Relaxed crystal structures

La2CuTe4 (P21), relaxed in r2SCAN:
{"group": "P2_1", "cell": {"a": 6.473, "b": 8.626, "c": 7.727, "beta": 90.2}, "sites": [["La", "2a", 0, 0, 0.2302], ["La", "2a", 0.4941, 0.8833, 0.7621], ["Cu", "2a", 0.2136, 0.6663, 0.4199], ["Te", "2a", 0.0088, 0.8528, 0.6158], ["Te", "2a", 0.2478, 0.6908, 0.0901], ["Te", "2a", 0.2531, 0.1923, 0.924], ["Te", "2a", 0.4839, 0.5347, 0.6188]]}

LaSc3Te6 (P21/m), relaxed in r2SCAN:
{"group": "P2_1/m", "cell": {"a": 12.172, "b": 4.277, "c": 12.414, "beta": 109.5}, "sites": [["La", "2e", 0.0518, 0.25, 0.2021], ["Sc", "2e", 0.1575, 0.25, 0.587], ["Sc", "2e", 0.4431, 0.25, 0.339], ["Sc", "2e", 0.6808, 0.25, 0.0005], ["Te", "2e", 0.125, 0.25, 0.9681], ["Te", "2e", 0.3895, 0.25, 0.558], ["Te", "2e", 0.4782, 0.25, 0.1151], ["Te", "2e", 0.7268, 0.25, 0.77], ["Te", "2e", 0.7963, 0.25, 0.2513], ["Te", "2e", 0.917, 0.25, 0.5864]]}

CaLa2Te4 (I-42d), relaxed in r2SCAN:
{"group": "I-42d", "cell": {"a": 9.656, "c": 9.803}, "sites": [["Ca", "4a", 0, 0, 0], ["La", "8d", 0.3732, 0.25, 0.125], ["Te", "16e", 0.0731, 0.1807, 0.3033]]}
